Relaxed structures from a DFT study of these cases:
- the O-O pair (interstitial O) in CuAl2 (I4/mcm); θ phase structure, 96-site supercell
- interstitial O in CuAl2 (I4/mcm); θ phase structure, 96-site supercell

They can include metastable forms, forms that only their symmetry keeps from distorting, and reference structures, such as a clean host or a free molecule. Many lattices were held, and may come from another functional. Learned potentials proposed many of the starting structures, and made any amorphous part.

A supercell with interstitial O and interstitial O (64 Al, 32 Cu and 2 O atoms), relaxed in r2SCAN:
98
Lattice="0 -11.9845 0 11.9845 0 0 -5.9923 -5.9923 9.5887" pbc="T T T"
Al 3.949 -11.032 0.003
Al 9.939 -11.034 0
Al 0.949 -9.938 0.021
Al 6.953 -9.949 0
Al 5.032 -8.028 0
Al 2.046 -6.942 0
Al 3.946 -5.042 0
Al 0.961 -3.957 0
Al 5.043 -2.047 0.021
Al 11.024 -2.035 0
Al 2.043 -0.953 0.003
Al 8.038 -0.95 0
Cu -0.001 -11.98 1.19
Cu 5.993 -11.989 1.19
Cu 2.992 -8.988 1.19
Cu 8.977 -8.966 1.215
Cu -0.023 -5.98 1.215
Cu 6.015 -6.004 1.215
Cu 3 -2.997 1.19
Cu 9 -3.019 1.215
Al 3.949 -12.937 2.377
Al 9.949 -12.92 2.394
Al 2.043 -11.032 2.377
Al 8.028 -11.049 2.394
Al -0.951 -9.956 2.398
Al 4.992 -9.989 2.4
Al 6.861 -8.12 2.375
Al 0.968 -8.037 2.398
Al 10.087 -7.091 2.444
Al 3.932 -6.953 2.394
Al 2.06 -5.032 2.394
Al 7.889 -4.893 2.444
Al -0.869 -3.865 2.375
Al 5.024 -3.947 2.398
Al 1 -1.996 2.4
Al 6.943 -2.028 2.398
O 8.988 -5.992 3.501
Cu 0.012 -11.986 3.591
Cu 5.98 -11.983 3.591
Cu 2.997 -9 3.591
Cu 8.984 -9.045 3.607
Cu 0.057 -5.987 3.607
Cu 5.935 -5.997 3.607
Cu 2.995 -2.984 3.591
Cu 8.993 -2.939 3.607
Al -0.942 -14.01 4.794
Al 4.972 -13.96 4.794
Al 2.047 -12.933 4.794
Al 8.019 -12.905 4.794
Al -2.027 -11.065 4.794
Al 3.945 -11.036 4.794
Al 1.021 -10.009 4.794
Al 6.935 -9.959 4.794
Al -0.829 -8.16 4.794
Al 5.022 -8.046 4.794
Al 2.076 -6.961 4.794
Al 7.957 -7.023 4.794
Al -1.965 -4.961 4.794
Al 3.916 -5.023 4.794
Al 0.97 -3.939 4.794
Al 6.821 -3.825 4.794
Cu 2.995 -14.969 5.998
Cu -2.991 -14.924 5.981
Cu 0.012 -11.986 5.998
Cu 5.98 -11.983 5.998
Cu -3.001 -9.045 5.981
Cu 2.997 -9 5.998
Cu 0.057 -5.987 5.981
Cu 5.935 -5.997 5.981
O -2.996 -5.992 6.088
Al -1.897 -7.091 7.145
Al -4.095 -4.893 7.145
Al 5.024 -15.932 7.19
Al -0.869 -15.849 7.213
Al 1 -13.98 7.189
Al 6.943 -14.013 7.19
Al -2.036 -12.92 7.195
Al 3.949 -12.937 7.212
Al -3.956 -11.049 7.195
Al 2.043 -11.032 7.212
Al -0.951 -9.956 7.19
Al 4.992 -9.989 7.189
Al 6.861 -8.12 7.213
Al 0.968 -8.037 7.19
Al 3.932 -6.953 7.195
Al 2.06 -5.032 7.195
Cu -2.984 -15.003 8.373
Cu 3 -14.982 8.399
Cu -0.001 -11.98 8.399
Cu 5.993 -11.989 8.399
Cu -3.008 -8.966 8.373
Cu 2.992 -8.988 8.399
Cu -0.023 -5.98 8.373
Cu 6.015 -6.004 8.373
Al 5.043 -14.031 9.568
Al 2.043 -12.937 9.586
Al 3.949 -11.032 9.586
Al 0.949 -9.938 9.568

A supercell with interstitial O and interstitial O (64 Al, 32 Cu and 2 O atoms), relaxed in r2SCAN:
98
Lattice="0 -11.9845 0 11.9845 0 0 -5.9923 -5.9923 9.5887" pbc="T T T"
Al 9.96 -11.021 0.012
Al 0.932 -9.92 0.04
Al 6.943 -9.945 0
Al 5.035 -8.033 0.004
Al 11.019 -8.023 0.027
Al 2.033 -6.964 0.012
Al 8.027 -6.954 0.03
Al 3.929 -5.067 0.02
Al 9.95 -5.031 0.03
Al 6.967 -3.971 0.009
Al 0.956 -3.947 0
Al 5.077 -2.081 0.029
Al 11.03 -2.039 0.004
Al 8.064 -0.933 0.02
Cu 0.01 -11.974 1.199
Cu 5.995 -11.988 1.176
Cu 2.986 -8.999 1.199
Cu 8.985 -8.985 1.221
Cu -0.004 -5.989 1.221
Cu 5.99 -5.994 1.199
Cu 3 -2.999 1.176
Cu 8.991 -2.994 1.199
Al 3.962 -12.95 2.371
Al 9.945 -12.939 2.393
Al 2.064 -11.053 2.357
Al 8.038 -11.028 2.397
Al 5.02 -9.952 2.385
Al -0.961 -9.941 2.403
Al 6.917 -8.056 2.377
Al 0.953 -8.028 2.403
Al 3.951 -6.949 2.393
Al 9.903 -6.907 2.369
Al 2.04 -5.041 2.397
Al 8.014 -5.018 2.388
Al 5.031 -3.957 2.367
Al -0.933 -3.921 2.377
Al 0.963 -2.024 2.385
Al 6.953 -2.035 2.367
Cu -0.003 -11.961 3.603
Cu 5.983 -11.977 3.573
Cu 2.972 -8.986 3.603
Cu 9.006 -8.955 3.615
Cu -0.033 -6.01 3.615
Cu 6.014 -5.983 3.598
Cu 2.988 -2.987 3.573
Cu 8.979 -3.018 3.598
Al 6.843 -3.847 4.723
Al -0.953 -14.038 4.776
Al 4.987 -13.976 4.774
Al 2.056 -12.952 4.784
Al 7.976 -12.951 4.771
Al -2.12 -11.119 4.754
Al 3.964 -11.044 4.784
Al 6.931 -9.964 4.787
Al -0.974 -8.015 4.793
Al 5.05 -8.036 4.776
Al 2.13 -6.868 4.754
Al 3.963 -4.98 4.771
Al 0.975 -3.935 4.787
Al 1.158 -10.147 4.866
Al 7.872 -7.077 4.862
Al -1.912 -4.876 4.862
Cu 3.005 -14.972 5.993
Cu -3.009 -14.884 5.99
Cu 0.012 -12.081 5.996
Cu 5.984 -11.993 5.993
O 0.063 -9.052 5.997
Cu -3.043 -9.036 5.993
Cu 3.093 -9.001 5.996
Cu 5.895 -5.98 5.99
O -3.059 -5.929 5.989
Cu 0.047 -5.945 5.993
Al -1.084 -10.105 7.124
Al 1.116 -7.904 7.124
Al -4.154 -4.834 7.12
Al 5.025 -15.921 7.202
Al -0.876 -15.847 7.232
Al 1.013 -14.014 7.215
Al 6.932 -14.013 7.202
Al 4.001 -12.989 7.212
Al -2.043 -12.927 7.21
Al -3.971 -11.046 7.199
Al 5.025 -10.001 7.215
Al 6.858 -8.113 7.232
Al -2.023 -6.966 7.193
Al 3.939 -6.945 7.21
Al 2.057 -5.017 7.199
Al 2.146 -11.134 7.263
Cu -2.993 -15.005 8.383
Cu 3.006 -14.988 8.413
Cu 0.01 -11.963 8.388
Cu 6 -11.994 8.413
Cu -2.963 -8.97 8.371
Cu 2.974 -8.998 8.388
Cu -0.018 -6.026 8.371
Cu 6.016 -5.995 8.383
Al -2.035 -17.024 9.583
Al -3.949 -6.953 9.583

A supercell with interstitial O and interstitial O (64 Al, 32 Cu and 2 O atoms), relaxed in r2SCAN:
98
Lattice="0 -11.9845 0 11.9845 0 0 -5.9923 -5.9923 9.5887" pbc="T T T"
Al 6.961 -9.939 0.004
Al 5.041 -8.019 0.004
Al 10.98 -7.984 0.002
Al 8.035 -6.946 0.005
Al 9.942 -5.039 0.005
Al 0.951 -3.965 0.004
Al 6.997 -4.001 0.002
Al 11.016 -2.045 0.004
Al 4.089 -10.892 0.082
Al 1.903 -1.093 0.082
Cu -0.076 -11.982 1.192
O 2.996 -11.985 1.215
Cu 6.068 -11.987 1.192
Cu 8.986 -8.98 1.203
Cu 2.994 -8.912 1.192
Cu -0.009 -5.99 1.203
Cu 6.001 -5.995 1.203
Cu 2.999 -3.072 1.192
Cu 8.991 -3.005 1.203
Al 4.094 -13.082 2.323
Al 1.898 -10.887 2.323
Al 9.921 -12.949 2.412
Al 8.055 -11.02 2.412
Al -0.971 -9.939 2.392
Al 5.113 -9.868 2.434
Al 0.951 -8.017 2.392
Al 6.975 -8.006 2.38
Al 3.961 -6.925 2.412
Al 9.939 -6.943 2.397
Al 2.032 -5.059 2.412
Al 8.038 -5.042 2.397
Al -0.982 -3.978 2.38
Al 5.041 -3.967 2.392
Al 0.88 -2.117 2.434
Al 6.963 -2.045 2.392
Cu 0.026 -11.994 3.582
Cu 5.966 -11.975 3.582
Cu 3.006 -9.015 3.582
Cu 8.998 -8.962 3.61
Cu -0.026 -6.002 3.61
Cu 6.019 -5.983 3.61
Cu 2.986 -2.97 3.582
Cu 8.979 -3.022 3.61
Al -0.951 -14.01 4.8
Al 5.01 -13.998 4.812
Al 2.046 -12.935 4.795
Al 8.024 -12.918 4.779
Al -2.032 -11.051 4.779
Al 3.947 -11.034 4.795
Al 0.982 -9.971 4.812
Al 6.943 -9.959 4.8
Al -0.88 -8.109 4.758
Al 5.021 -8.037 4.8
Al 2.063 -6.957 4.779
Al 3.929 -5.028 4.779
Al 0.971 -3.947 4.8
Al 6.872 -3.876 4.758
Al 7.891 -7.09 4.868
Al -1.898 -4.895 4.868
Cu 2.998 -14.972 5.988
Cu -2.994 -14.905 5.999
Cu 0.009 -11.982 5.988
Cu 5.984 -11.987 5.988
Cu -2.999 -9.064 5.999
Cu 2.994 -8.997 5.988
O -2.996 -5.992 5.976
Cu 0.076 -5.99 5.999
Cu 5.916 -5.995 5.999
Al -1.903 -7.085 7.109
Al -4.089 -4.899 7.109
Al 5.023 -15.932 7.187
Al -0.859 -15.84 7.201
Al 1.005 -13.976 7.189
Al 6.943 -14.012 7.187
Al -2.034 -12.924 7.21
Al 3.95 -12.938 7.186
Al -3.958 -11.045 7.21
Al 2.043 -11.031 7.186
Al -0.951 -9.957 7.187
Al 4.988 -9.993 7.189
Al 6.851 -8.129 7.201
Al 0.969 -8.037 7.187
Al 3.936 -6.954 7.21
Al 2.056 -5.031 7.21
Cu -2.996 -15.04 8.39
Cu 2.996 -14.975 8.39
Cu 0.005 -11.985 8.39
Cu 5.987 -11.985 8.39
Cu 2.996 -8.994 8.39
Cu -2.996 -8.929 8.39
Cu -0.06 -5.992 8.39
Cu 6.052 -5.992 8.39
Al 3.936 -17.015 9.571
Al -5.133 -15.84 9.58
Al -3.958 -12.924 9.571
Al -2.034 -11.045 9.571
Al -0.859 -8.129 9.58
Al 2.056 -6.954 9.571
